Relaxed point defects in ZnTa2O6 (Pbcn)

Each is one defect in a periodic cell, named by the atoms that it adds and removes. Nearby atoms may have rearranged, and its site needn't be the most stable one. Unless it was free, the lattice is the bulk crystal's, which may come from another functional.

One interstitial F atom (FO96Ta32Zn16, charge +3), loosely relaxed in r2SCAN:
145
Lattice="0 0 -10.118 9.4142 0 -5.059 0 -17.1189 0" pbc="T T T"
Ta 9.283 -9.604 -14.173
Zn 9.398 -15.38 -13.93
O 8.092 -10.733 -13.176
O 8.357 -7.952 -13.076
O 8.328 -2.221 -13.144
O 8.086 -16.52 -13.019
O 8.257 -13.509 -13.026
O 8.179 -4.986 -13.027
O 5.912 -12.159 -12.273
O 5.823 -3.556 -12.295
O 6.019 -0.603 -12.296
O 5.773 -14.918 -12.164
O 5.792 -9.203 -12.208
O 6 -6.356 -12.144
Ta 9.252 -7.563 -11.49
Ta 7.043 -16.174 -11.389
Ta 4.682 -13.391 -11.409
Ta 9.39 -13.38 -11.384
Zn 2.393 -10.327 -11.382
Ta 7.012 -4.719 -11.423
Zn 4.691 -1.733 -11.387
Zn 9.413 -1.728 -11.383
Zn 7.145 -10.391 -11.332
Ta 4.701 -7.525 -11.301
Ta 2.348 -4.705 -11.341
O 3.592 -14.909 -10.617
O 8.305 -14.899 -10.617
O 8.165 -6.358 -10.627
O 3.437 -6.312 -10.578
O 3.456 -12.151 -10.521
O 8.156 -12.131 -10.499
O 3.669 -9.126 -10.474
O 8.565 -9.144 -10.514
O 3.598 -3.554 -10.489
O 8.295 -3.619 -10.506
O 3.376 -0.594 -10.488
O 8.089 -0.601 -10.492
O 1.301 -16.53 -9.761
O 6.02 -16.532 -9.767
O 1.084 -13.553 -9.763
O 5.792 -13.554 -9.753
O 0.958 -7.992 -9.786
O 5.941 -4.973 -9.768
O 1.207 -10.807 -9.707
O 5.761 -7.964 -9.726
O 1.229 -4.982 -9.733
O 5.979 -10.758 -9.606
O 1.092 -2.23 -9.625
O 5.802 -2.224 -9.633
Zn 4.683 -15.42 -8.877
Zn 9.401 -15.386 -8.857
Ta 2.333 -12.387 -8.916
Ta 7.002 -12.384 -8.878
Ta 4.674 -9.538 -8.853
Zn 2.305 -6.817 -8.872
Zn 7.077 -6.753 -8.874
Ta 2.357 -0.963 -8.866
Ta 7.067 -0.969 -8.862
Ta 9.403 -9.642 -8.772
Ta 0.011 -3.754 -8.82
Ta 4.725 -3.755 -8.839
O 3.375 -10.767 -8.132
O 8.12 -10.797 -8.068
O 8.512 -7.913 -8.102
O 3.631 -2.214 -8.089
O 8.327 -2.227 -8.094
O 3.369 -16.525 -7.955
O 8.085 -16.525 -7.96
O 3.55 -13.522 -7.979
O 8.257 -13.528 -7.98
O 3.481 -4.971 -7.968
O 8.203 -4.973 -7.972
O 3.664 -7.938 -7.949
F 0.959 -9.31 -7.421
O 1.191 -12.162 -7.262
O 5.905 -12.161 -7.231
O 5.657 -9.186 -7.177
O 1.126 -3.631 -7.208
O 5.846 -3.602 -7.219
O 1.313 -0.61 -7.237
O 6.023 -0.609 -7.24
O 1.056 -14.907 -7.104
O 5.772 -14.92 -7.112
O 1.273 -6.431 -7.065
O 6.012 -6.34 -7.149
Zn 2.35 -10.69 -6.375
Ta 4.776 -7.52 -6.397
Ta 2.318 -16.174 -6.336
Ta 7.048 -16.18 -6.339
Ta 4.684 -13.41 -6.337
Ta 9.36 -13.363 -6.341
Zn 6.919 -10.442 -6.34
Ta 2.37 -4.824 -6.335
Ta 7.114 -4.736 -6.33
Zn 9.406 -1.75 -6.327
Zn 4.681 -1.706 -6.34
O 2.239 -8.419 -5.703
O 3.602 -14.921 -5.565
O 8.3 -14.901 -5.569
O 8.286 -9.185 -5.579
O 8.13 -6.375 -5.599
O 3.544 -6.287 -5.542
O 3.567 -3.585 -5.452
O 3.46 -12.171 -5.445
O 8.15 -12.137 -5.434
O 3.475 -9.184 -5.39
O 8.317 -3.58 -5.439
O 3.369 -0.593 -5.423
O 8.09 -0.601 -5.43
O 1.298 -16.522 -4.705
O 6.017 -16.531 -4.707
O 1.111 -13.499 -4.703
O 5.807 -13.528 -4.698
O 5.668 -8.007 -4.714
O 1.255 -4.989 -4.677
O 5.955 -4.97 -4.702
O 1.266 -10.772 -4.587
O 5.902 -10.759 -4.557
O 1.366 -7.997 -4.649
O 1.078 -2.216 -4.576
O 5.792 -2.212 -4.583
Ta 4.697 -3.732 -3.853
Zn 4.685 -15.415 -3.809
Ta 7.014 -12.356 -3.791
Ta 2.343 -12.346 -3.77
Zn 6.982 -6.727 -3.85
Ta 0.014 -3.756 -3.825
Ta 2.345 -0.953 -3.795
Ta 7.063 -0.951 -3.8
Zn 2.54 -6.573 -3.704
Ta 4.778 -9.502 -3.627
O 3.432 -10.76 -3.023
O 3.619 -2.208 -3.042
O 3.362 -16.522 -2.895
O 3.569 -13.546 -2.921
O 3.502 -4.936 -2.872
O 3.728 -7.934 -2.846
O 1.196 -12.157 -2.178
O 1.036 -9.184 -2.158
O 1.126 -3.583 -2.159
O 1.303 -0.604 -2.171
O 1.057 -14.901 -2.047
O 1.307 -6.322 -2.027
Ta 2.314 -16.162 -1.273
Ta 0.031 -7.535 -1.343

One interstitial F atom (FO96Ta32Zn16, atomic moments summing to 0.9 μB), loosely relaxed in r2SCAN:
145
Lattice="0 0 -10.118 9.4142 0 -5.059 0 -17.1189 0" pbc="T T T"
Ta 7.083 -12.341 -13.894
Ta 9.412 -9.535 -13.899
Ta 9.402 -3.767 -13.93
O 8.317 -2.221 -13.152
O 8.139 -10.764 -13.106
O 8.079 -16.536 -13.045
O 8.316 -13.55 -13.043
O 8.375 -7.953 -13.015
O 8.174 -4.973 -13.038
O 5.927 -12.149 -12.273
O 5.737 -9.169 -12.288
O 5.818 -3.609 -12.29
O 6.01 -0.617 -12.301
O 5.968 -6.363 -12.159
O 5.787 -14.917 -12.149
Ta 7.045 -16.183 -11.405
Ta 4.685 -13.342 -11.399
Zn 7.057 -10.322 -11.378
Ta 4.69 -7.611 -11.397
Ta 9.399 -7.597 -11.399
Ta 7.047 -4.803 -11.401
Zn 4.682 -1.76 -11.397
O 8.399 -14.992 -10.741
O 3.576 -14.917 -10.656
O 3.43 -6.36 -10.622
O 8.135 -6.356 -10.622
O 8.144 -12.213 -10.516
O 3.47 -12.143 -10.472
O 3.672 -9.173 -10.485
O 8.378 -9.158 -10.489
O 3.571 -3.607 -10.512
O 8.277 -3.617 -10.506
O 3.357 -0.598 -10.513
O 8.071 -0.642 -10.5
O 1.288 -16.509 -9.782
O 6.036 -16.518 -9.753
O 5.675 -13.495 -9.764
O 5.746 -7.966 -9.763
O 1.217 -4.968 -9.756
O 5.923 -4.978 -9.756
O 1.176 -13.525 -9.66
O 1.028 -7.957 -9.741
O 1.278 -10.764 -9.581
O 5.967 -10.791 -9.625
O 1.067 -2.211 -9.64
O 5.763 -2.223 -9.643
Zn 9.391 -15.465 -8.884
Zn 4.711 -15.337 -8.879
Ta 7.017 -12.36 -8.873
Ta 4.73 -9.503 -8.861
Zn 2.355 -6.81 -8.857
Zn 7.056 -6.801 -8.858
Ta 4.694 -3.777 -8.875
Ta 9.396 -3.786 -8.868
Ta 2.34 -0.962 -8.873
Ta 7.051 -0.985 -8.867
Zn 0.018 -15.39 -8.797
Ta 2.424 -12.28 -8.801
F 7.536 -14.303 -8.568
O 8.044 -10.651 -8.1
O 8.305 -2.255 -8.097
O 3.598 -2.217 -8.11
O 3.38 -16.517 -7.985
O 3.463 -10.75 -8.049
O 3.677 -7.959 -7.962
O 3.462 -4.972 -7.978
O 8.171 -4.99 -7.977
O 8.128 -16.643 -7.926
O 3.597 -13.521 -7.934
O 8.655 -12.69 -7.853
O 8.378 -7.945 -7.946
O 5.962 -12.225 -7.203
O 1.241 -12.148 -7.182
O 1.03 -9.166 -7.212
O 5.74 -9.165 -7.222
O 1.109 -3.604 -7.228
O 5.812 -3.608 -7.231
O 1.311 -0.606 -7.249
O 6.006 -0.627 -7.239
O 1.137 -14.904 -7.109
O 1.262 -6.356 -7.102
O 5.967 -6.358 -7.097
O 5.691 -14.988 -7.032
Ta 2.374 -16.169 -6.341
Ta 7.033 -16.186 -6.349
Ta 0.014 -13.372 -6.316
Ta 4.703 -13.377 -6.278
Zn 2.333 -10.325 -6.28
Zn 7.058 -10.316 -6.303
Ta 4.696 -7.607 -6.323
Ta 9.41 -7.606 -6.306
Ta 2.339 -4.797 -6.338
Ta 7.046 -4.802 -6.338
Zn 0 -1.76 -6.34
Zn 4.689 -1.783 -6.346
Zn 9.386 -1.757 -6.348
O 8.302 -14.843 -5.69
O 3.427 -6.354 -5.564
O 8.136 -6.351 -5.558
O 3.593 -14.918 -5.52
O 3.467 -12.166 -5.419
O 3.668 -9.165 -5.422
O 8.383 -9.164 -5.41
O 3.572 -3.604 -5.447
O 8.277 -3.603 -5.448
O 3.382 -0.626 -5.441
O 8.082 -0.608 -5.428
O 8.245 -12.13 -5.343
O 1.312 -16.551 -4.728
O 6.034 -16.516 -4.698
O 1.092 -13.531 -4.66
O 5.851 -13.529 -4.67
O 1.033 -7.952 -4.696
O 5.74 -7.96 -4.703
O 1.22 -4.981 -4.698
O 5.925 -4.97 -4.697
O 5.992 -10.774 -4.577
O 1.069 -2.23 -4.58
O 5.776 -2.219 -4.581
O 1.236 -10.79 -4.516
Zn 4.704 -15.379 -3.779
Ta 2.343 -12.353 -3.756
Ta 0.018 -9.472 -3.803
Ta 4.723 -9.538 -3.803
Zn 2.36 -6.797 -3.797
Zn 7.053 -6.806 -3.805
Ta 4.693 -3.775 -3.806
Ta 2.339 -0.98 -3.816
Ta 7.049 -0.979 -3.81
O 3.463 -10.784 -3.057
O 3.61 -2.222 -3.036
O 3.361 -16.531 -2.914
O 3.591 -13.57 -2.95
O 3.669 -7.966 -2.902
O 3.466 -4.981 -2.921
O 1.028 -9.169 -2.154
O 1.112 -3.616 -2.174
O 1.298 -0.619 -2.194
O 1.039 -14.89 -2.076
O 1.436 -12.145 -2.017
O 1.265 -6.365 -2.034
Ta 2.326 -16.165 -1.295
Zn 2.352 -10.34 -1.265
Ta 2.338 -4.802 -1.277
Ta 0.111 -13.347 -1.125

One interstitial F atom (FO96Ta32Zn16, charge +2, atomic moments summing to 0.9 μB), loosely relaxed in r2SCAN:
145
Lattice="0 0 -10.118 9.4142 0 -5.059 0 -17.1189 0" pbc="T T T"
Ta 9.301 -9.623 -14.145
Ta 9.394 -3.766 -13.908
Ta 7.07 -0.943 -13.915
O 8.142 -10.765 -13.138
O 8.376 -7.994 -13.095
O 8.322 -2.225 -13.149
O 8.094 -16.517 -13.022
O 8.292 -13.525 -13.017
O 8.172 -4.995 -13.025
O 5.927 -12.178 -12.265
O 5.782 -9.161 -12.268
O 5.828 -3.558 -12.289
O 6.026 -0.598 -12.297
O 5.778 -14.923 -12.171
O 5.972 -6.333 -12.161
Ta 9.257 -7.537 -11.514
Ta 7.059 -16.157 -11.387
Ta 4.669 -13.39 -11.419
Zn 7.09 -10.341 -11.371
Ta 4.73 -7.589 -11.377
Ta 7.021 -4.731 -11.394
Zn 9.412 -1.758 -11.384
Zn 4.705 -1.726 -11.386
Ta 2.356 -4.738 -11.327
O 3.601 -14.924 -10.624
O 8.316 -14.891 -10.618
O 3.431 -6.35 -10.63
O 8.118 -6.343 -10.631
O 3.476 -12.166 -10.503
O 8.175 -12.135 -10.483
O 3.674 -9.159 -10.501
O 8.55 -9.135 -10.513
O 3.595 -3.561 -10.487
O 8.295 -3.603 -10.503
O 3.373 -0.605 -10.485
O 8.096 -0.601 -10.499
O 1.305 -16.528 -9.754
O 6.03 -16.529 -9.77
O 5.792 -13.588 -9.751
O 1.106 -13.54 -9.752
O 0.973 -8.008 -9.801
O 5.758 -7.972 -9.766
O 5.933 -4.97 -9.755
O 1.238 -10.807 -9.708
O 1.231 -4.978 -9.729
O 6.003 -10.786 -9.626
O 1.079 -2.229 -9.631
O 5.801 -2.214 -9.635
Zn -0.001 -15.365 -8.858
Zn 4.688 -15.421 -8.879
Zn 9.403 -15.366 -8.867
Ta 2.345 -12.363 -8.881
Ta 6.998 -12.42 -8.892
Ta 4.701 -9.536 -8.882
Zn 2.341 -6.86 -8.902
Zn 7.041 -6.785 -8.853
Ta 2.342 -0.971 -8.865
Ta 7.078 -0.969 -8.868
Ta 9.317 -9.652 -8.762
Ta 4.721 -3.748 -8.842
O 3.416 -10.775 -8.127
O 3.624 -2.21 -8.083
O 8.332 -2.224 -8.094
O 3.37 -16.528 -7.958
O 8.096 -16.523 -7.966
O 3.562 -13.531 -7.969
O 8.266 -13.539 -7.972
O 8.122 -10.842 -8.032
O 3.66 -7.981 -7.965
O 8.395 -7.983 -8.018
O 3.485 -4.97 -7.982
O 8.193 -4.981 -7.978
F 1.068 -9.287 -7.436
O 5.757 -9.163 -7.276
O 5.913 -12.171 -7.23
O 1.231 -12.133 -7.225
O 1.23 -6.37 -7.151
O 1.116 -3.615 -7.223
O 5.839 -3.598 -7.22
O 1.309 -0.611 -7.232
O 6.034 -0.607 -7.245
O 1.075 -14.898 -7.09
O 5.784 -14.926 -7.112
O 5.985 -6.367 -7.105
Ta 2.361 -4.802 -6.366
Ta 2.327 -16.176 -6.335
Ta 7.064 -16.177 -6.341
Ta 4.69 -13.416 -6.335
Ta 9.385 -13.371 -6.333
Ta 0.002 -13.347 -6.33
Zn 2.503 -10.508 -6.302
Zn 6.91 -10.437 -6.338
Ta 4.729 -7.633 -6.347
Ta 7.064 -4.795 -6.344
Zn 9.404 -1.764 -6.331
Zn 4.699 -1.708 -6.344
O 3.614 -14.934 -5.561
O 8.315 -14.913 -5.561
O 8.31 -9.228 -5.553
O 3.451 -6.369 -5.588
O 8.143 -6.379 -5.58
O 3.794 -9.268 -5.471
O 1.571 -8.195 -5.51
O 3.472 -12.185 -5.438
O 8.177 -12.164 -5.416
O 3.576 -3.618 -5.449
O 8.294 -3.621 -5.441
O 3.372 -0.605 -5.428
O 8.095 -0.608 -5.434
O 1.305 -16.517 -4.701
O 6.026 -16.529 -4.713
O 1.111 -13.5 -4.691
O 5.818 -13.546 -4.691
O 5.747 -7.957 -4.698
O 1.25 -4.961 -4.705
O 5.938 -4.96 -4.694
O 1.273 -10.727 -4.57
O 1.079 -2.214 -4.572
O 5.791 -2.196 -4.587
O 5.988 -10.798 -4.538
O 1.037 -7.588 -4.424
Zn 4.697 -15.419 -3.806
Ta 7.029 -12.378 -3.785
Ta 2.338 -12.327 -3.784
Ta 4.737 -9.525 -3.778
Zn 7.011 -6.73 -3.823
Ta 0.015 -3.769 -3.805
Ta 4.714 -3.709 -3.836
Ta 2.339 -0.956 -3.799
Zn 2.638 -6.536 -3.693
O 3.442 -10.772 -3.038
O 3.621 -2.195 -3.038
O 3.365 -16.52 -2.896
O 3.56 -13.536 -2.918
O 3.702 -7.968 -2.9
O 3.503 -4.919 -2.877
O 1.204 -12.156 -2.172
O 1.028 -9.176 -2.204
O 1.128 -3.6 -2.158
O 1.306 -0.611 -2.168
O 1.066 -14.91 -2.041
O 1.275 -6.32 -2.024
Ta 2.322 -16.171 -1.272
Zn 2.381 -10.316 -1.3
Ta 0.019 -7.551 -1.331

One interstitial F atom (FO192Ta64Zn32, charge -1), loosely relaxed in r2SCAN:
289
Lattice="-9.4142 0 10.118 9.4142 0 10.118 0 17.1189 0" pbc="T T T"
Zn 0.013 1.771 1.296
Ta -0.009 7.596 1.295
Ta 0.002 13.362 1.274
O -1.079 14.917 2.049
O -1.276 6.372 2.101
O -1.317 0.617 2.182
O -1.139 3.585 2.204
O -1.03 9.174 2.184
O -1.231 12.168 2.165
O 1.219 4.967 2.931
O 1.033 7.96 2.919
O 1.126 13.522 2.914
O 1.321 16.509 2.899
O 1.274 10.771 3.041
O 1.072 2.202 3.063
Ta -2.353 0.98 3.812
Ta 2.354 0.957 3.801
Ta 0.003 3.773 3.819
Zn -2.358 6.814 3.822
Zn 2.351 6.802 3.832
Ta 0.004 9.521 3.812
Ta -2.351 12.329 3.805
Ta 2.355 12.325 3.806
Zn 0.002 15.368 3.816
O -1.09 2.207 4.597
O 3.599 2.211 4.561
O 3.356 5.002 4.631
O -1.269 10.777 4.571
O 3.442 10.773 4.576
O -1.22 4.966 4.718
O -1.034 7.971 4.716
O 3.679 7.968 4.714
O -1.118 13.529 4.692
O 3.59 13.522 4.691
O -1.323 16.52 4.703
O 3.393 16.513 4.695
O -3.389 0.611 5.436
O 1.325 0.599 5.434
O -3.669 9.179 5.426
O 1.028 9.178 5.446
O -3.474 12.167 5.444
O 1.231 12.167 5.444
O -3.578 3.607 5.455
O 1.104 3.587 5.474
O -3.428 6.363 5.565
O 1.249 6.363 5.598
O -3.622 14.915 5.565
O 1.094 14.917 5.571
Zn -4.703 1.774 6.347
Zn 0.012 1.763 6.34
Zn 4.746 1.795 6.32
Ta -2.349 4.8 6.344
Ta 2.356 4.799 6.322
Ta -4.698 7.612 6.329
Ta -0.009 7.614 6.35
Ta 4.737 7.582 6.329
Zn -2.35 10.322 6.337
Zn 2.362 10.312 6.342
Ta -4.708 13.362 6.332
Ta 0.002 13.364 6.335
Ta 4.715 13.36 6.333
Ta -2.354 16.169 6.332
Ta 2.366 16.173 6.332
O 3.451 6.349 7.095
O -5.943 6.357 7.077
O -1.277 6.367 7.115
O -5.793 14.92 7.094
O -1.082 14.918 7.098
O 3.631 14.917 7.102
O -6.034 0.611 7.227
O -1.317 0.608 7.229
O 3.396 0.625 7.226
O -5.788 3.587 7.211
O -1.124 3.605 7.232
O -5.738 9.173 7.231
O -1.034 9.178 7.245
O 3.683 9.166 7.232
O -5.94 12.164 7.221
O -1.23 12.165 7.222
O 3.474 12.164 7.22
O 3.557 3.611 7.258
O 5.97 4.917 7.999
O -3.469 4.974 7.984
O 1.226 4.979 7.979
O -3.667 7.968 7.962
O 1.033 7.967 7.974
O 5.735 7.95 7.974
O -3.587 13.523 7.973
O 1.123 13.527 7.977
O 5.829 13.515 7.977
O -3.385 16.521 7.959
O 1.335 16.522 7.959
O 6.03 16.514 7.965
O -3.6 2.214 8.093
O 1.087 2.214 8.102
O -3.438 10.773 8.096
O 1.268 10.776 8.098
O 5.976 10.768 8.099
O 5.726 2.161 8.174
Ta 7.07 0.949 8.873
Ta -7.066 0.964 8.856
Ta -2.343 0.969 8.861
Ta 2.368 0.971 8.858
Ta -4.699 3.769 8.863
Ta 0.01 3.782 8.865
Ta 4.705 3.757 8.884
Zn -7.066 6.798 8.863
Zn -2.355 6.807 8.873
Zn 2.356 6.8 8.86
Zn 7.07 6.792 8.873
Ta -4.706 9.519 8.862
Ta 0.004 9.524 8.875
Ta 4.703 9.511 8.857
Ta -7.064 12.322 8.86
Ta -2.354 12.327 8.862
Ta 2.361 12.325 8.86
Ta 7.063 12.317 8.869
Zn -4.711 15.371 8.854
Zn 0.026 15.361 8.851
Zn 4.714 15.363 8.867
O -5.784 2.2 9.609
O -1.073 2.206 9.632
O 8.331 2.249 9.587
O -5.978 10.767 9.631
O -1.27 10.775 9.636
O 3.437 10.77 9.627
O 8.145 10.77 9.64
O 3.596 2.219 9.675
O -1.232 4.973 9.744
O -5.834 13.521 9.749
O -1.316 16.499 9.741
O -5.883 4.956 9.8
O 3.481 4.975 9.764
O -5.735 7.948 9.758
O -1.031 7.963 9.77
O 3.674 7.957 9.764
O 8.376 7.961 9.783
O -1.121 13.521 9.751
O 3.59 13.526 9.75
O 8.292 13.523 9.753
O -6.039 16.517 9.751
O 3.395 16.522 9.757
O 8.098 16.522 9.778
O 8.241 4.993 9.882
O -8.102 0.609 10.485
O -3.388 0.6 10.478
O 1.324 0.601 10.483
O 6.047 0.613 10.51
O -3.564 3.578 10.503
O 1.127 3.613 10.502
O 5.822 3.609 10.537
O -8.382 9.168 10.509
O -3.676 9.174 10.495
O 1.037 9.17 10.496
O 5.735 9.171 10.497
O -8.182 12.164 10.505
O -3.479 12.161 10.501
O 1.238 12.161 10.503
O 5.938 12.167 10.505
O -8.237 3.566 10.612
O -3.43 6.361 10.624
O 1.27 6.357 10.625
O 5.983 6.36 10.641
O -8.333 14.916 10.617
O -3.63 14.907 10.605
O 1.092 14.911 10.621
O 5.795 14.921 10.63
O -8.144 6.36 10.651
Zn -4.703 1.765 11.394
Zn 0.013 1.758 11.393
Zn 4.726 1.777 11.411
Ta -7.035 4.816 11.42
Ta -2.35 4.79 11.39
Ta 2.36 4.803 11.399
Ta 7.065 4.8 11.417
Ta -4.696 7.607 11.394
Ta 0 7.599 11.4
Ta 4.708 7.608 11.396
Zn -7.058 10.315 11.399
Zn -2.352 10.317 11.4
Zn 2.358 10.319 11.392
Zn 7.058 10.314 11.398
Ta -4.711 13.356 11.385
Ta 0.006 13.354 11.388
Ta 4.705 13.361 11.396
Ta -2.342 16.149 11.36
Ta -7.064 16.167 11.386
Ta 2.357 16.171 11.385
Ta 7.061 16.165 11.41
O -1.327 0.586 12.241
O -5.961 6.372 12.185
O -1.268 6.358 12.168
O 3.438 6.364 12.165
O -5.794 14.915 12.151
O -1.08 14.91 12.151
O 3.622 14.915 12.158
O -6.032 0.607 12.279
O 3.405 0.599 12.288
O -5.848 3.569 12.253
O -1.092 3.621 12.252
O 3.601 3.621 12.292
O -5.734 9.17 12.295
O -1.024 9.171 12.286
O 3.677 9.176 12.291
O -5.94 12.162 12.28
O -1.231 12.161 12.275
O 3.477 12.164 12.282
O -3.486 4.966 13.013
O 1.244 4.978 13.04
O -3.666 7.963 13.023
O 1.044 7.957 13.023
O 5.736 7.97 13.027
O -3.585 13.524 13.026
O 1.121 13.528 13.033
O 5.831 13.53 13.035
O -3.387 16.507 12.996
O 1.324 16.53 13.011
O 6.029 16.521 13.028
O 1.176 2.244 13.094
O 5.936 4.989 13.075
O 1.274 10.774 13.147
O -3.619 2.223 13.181
O 5.792 2.223 13.168
O -3.44 10.771 13.155
O 5.975 10.778 13.153
Ta -2.362 0.928 13.882
Ta 2.374 0.973 13.913
Ta 0.023 3.743 13.912
Ta -4.739 3.793 13.914
Ta 4.701 3.798 13.942
Zn -2.365 6.786 13.939
Zn 2.345 6.787 13.95
Ta -4.708 9.514 13.93
Ta 0.007 9.518 13.92
Ta 4.705 9.525 13.921
Ta -2.354 12.322 13.914
Ta 2.351 12.325 13.924
Zn -4.704 15.358 13.916
Zn 0.016 15.367 13.913
Zn 4.71 15.364 13.922
O -0.955 2.106 14.477
O 3.632 2.213 14.696
O -1.27 10.768 14.679
O 3.436 10.775 14.692
O -1.26 4.894 14.802
O 3.463 4.968 14.829
O -1.023 7.953 14.795
O 3.673 7.964 14.82
O -1.12 13.514 14.806
O 3.586 13.524 14.808
O -1.326 16.493 14.811
O 3.389 16.514 14.817
O -3.38 0.595 15.539
O 1.323 0.614 15.538
O 1.103 3.593 15.589
O -3.86 3.774 15.584
O -3.661 9.16 15.554
O 1.026 9.175 15.551
O -3.47 12.158 15.563
O 1.231 12.162 15.559
O -3.435 6.337 15.674
O 1.244 6.335 15.733
O -3.623 14.905 15.681
O 1.083 14.915 15.681
Zn -0.037 1.737 16.441
Ta -2.351 16.166 16.448
Ta 2.351 16.171 16.44
F -2.058 2.746 16.456
Ta -2.343 4.725 16.456
Ta 2.335 4.795 16.502
Ta -0.039 7.614 16.458
Zn -2.356 10.326 16.452
Zn 2.346 10.314 16.455
Ta -0.007 13.357 16.45
O -1.376 6.47 17.179
O -1.091 14.893 17.217
O -1.232 12.157 17.341
O -1.276 0.529 17.389
O -1.024 9.201 17.355
O -0.813 4.175 17.519
O 1.014 7.957 18.096
O 1.12 13.519 18.089
O 1.317 16.521 18.073
O 1.082 2.23 18.208
O 1.459 4.995 18.239
O 1.272 10.767 18.223
Ta 0.007 9.512 18.994
Zn -0.009 15.371 18.97
Ta 0.082 3.796 19.066
